Crystal record: Lu3ScO6 (R-3)

The starting structure is a guess, made by putting other elements into another crystal's structure, and relaxing or resizing it with learned potentials.

Method
Structure relaxed by r2SCAN in the program VASP. Also run on that structure: the hybrid HSE06 (VASP). Relaxed separately: PBEsol (VASP).

Computing times, on virtual CPUs of a shared Intel Xeon server
Method | k-points | One run
r2SCAN (VASP) | 3×3×3 | 4.7 min on 4 CPUs
PBEsol (VASP) | 3×3×3 | 3.7 min on 2 CPUs
mBJ (VASP) | 3×3×3 | 8.5 min on 2 CPUs
r2SCAN-L (VASP) | 3×3×3 | 5.8 min on 2 CPUs
RS-DDH (VASP) | 2×2×2 | 15 min on 16 CPUs
HSE06 (VASP) | 2×2×2 | 13 min on 16 CPUs
One run is the wall time to compute the 20-atom cell from scratch, at fixed geometry with those k-points, plus any analysis of its bands, orbitals and charges, which differs between methods. One run of RS-DDH (VASP) leaves out the run for its permittivity.

Structure
The crystal is trigonal (R-3). Its primitive cell in POSCAR format:
Lu3ScO6
1.0
4.649 2.6841 3.6043
-4.649 2.6841 3.6043
0 -5.3682 3.6043
O Sc Lu
12 2 6
Direct
0.4282 0.5877 0.1912
0.5718 0.4123 0.8088
0.1912 0.4282 0.5877
0.8088 0.5718 0.4123
0.5877 0.1912 0.4282
0.4123 0.8088 0.5718
0.9053 0.036 0.6906
0.0947 0.964 0.3094
0.6906 0.9053 0.036
0.3094 0.0947 0.964
0.036 0.6906 0.9053
0.964 0.3094 0.0947
0 0 0
0.5 0.5 0.5
0.2473 0.4312 0.9391
0.7527 0.5688 0.0609
0.9391 0.2473 0.4312
0.0609 0.7527 0.5688
0.4312 0.9391 0.2473
0.5688 0.0609 0.7527

Stability
At 0 K, the machine-learned potential SevenNet-0 finds no imaginary vibration at the zone centre.

Properties
Method | Band gap (eV) | Formation energy (eV/atom) | Volume per atom (Å³) | Harmonic-mean electron mass (m_e)
r2SCAN | 4.75 | −3.895 | 13.49 | 0.469
HSE06 | 5.92 | n/a | n/a | n/a
PBEsol | 4.11 | −3.646 | 13.28 | 0.446

In r2SCAN the gap is direct; the valence edge is mainly O p and Lu f.